Relaxed crystal structures

RbSbS3 (P21), relaxed in HSEsol:
{"group": "P2_1", "cell": {"a": 4.735, "b": 7.71, "c": 8.094, "beta": 99.33}, "sites": [["Rb", "2a", 0.0483, 0, 0.1863], ["Sb", "2a", 0.2744, 0.0214, 0.7498], ["S", "2a", 0.1078, 0.3596, 0.4379], ["S", "2a", 0.4043, 0.5546, 0.4653], ["S", "2a", 0.4957, 0.8044, 0.9213]]}

Cu3SbS4 (I-42m), relaxed in HSEsol:
{"group": "I-42m", "cell": {"a": 5.333, "c": 10.666}, "sites": [["Sb", "2a", 0, 0, 0], ["Cu", "2b", 0, 0, 0.5], ["Cu", "4d", 0, 0.5, 0.25], ["S", "8i", 0.256, 0.256, 0.1295]]}

Rb3Sb (P63/mmc), relaxed in HSEsol:
{"group": "P6_3/mmc", "cell": {"a": 6.275, "c": 11.103}, "sites": [["Sb", "2c", "1/3", "2/3", 0.25], ["Rb", "2b", 0, 0, 0.25], ["Rb", "4f", "1/3", "2/3", 0.5826]]}

RbSb (P212121), relaxed in HSEsol:
{"group": "P2_12_12_1", "cell": {"a": 7.331, "b": 7.139, "c": 12.757}, "sites": [["Rb", "4a", 0.4043, 0.9212, 0.0381], ["Rb", "4a", 0.1484, 0.6551, 0.3317], ["Sb", "4a", 0.3053, 0.159, 0.2844], ["Sb", "4a", 0.4227, 0.4218, 0.1313]]}

Sb2Se2S (Pnma), relaxed in HSEsol:
{"group": "Pnma", "cell": {"a": 12.045, "b": 3.901, "c": 11.364}, "sites": [["Sb", "4c", 0.5331, 0.25, 0.1775], ["Sb", "4c", 0.6401, 0.75, 0.4737], ["Se", "4c", 0.6284, 0.75, 0.0573], ["Se", "4c", 0.7072, 0.25, 0.316], ["S", "4c", 0.4592, 0.75, 0.3782]]}

Cu3SbS4 (Pmn21), relaxed in HSEsol:
{"group": "Pmn2_1", "cell": {"a": 7.503, "b": 6.506, "c": 6.22}, "sites": [["Sb", "2a", 0, 0.8326, 0], ["Cu", "2a", 0, 0.1603, 0.5019], ["Cu", "4b", 0.2502, 0.3305, 0.0053], ["S", "2a", 0, 0.8282, 0.3812], ["S", "2a", 0, 0.1735, 0.8692], ["S", "4b", 0.2429, 0.3402, 0.3717]]}
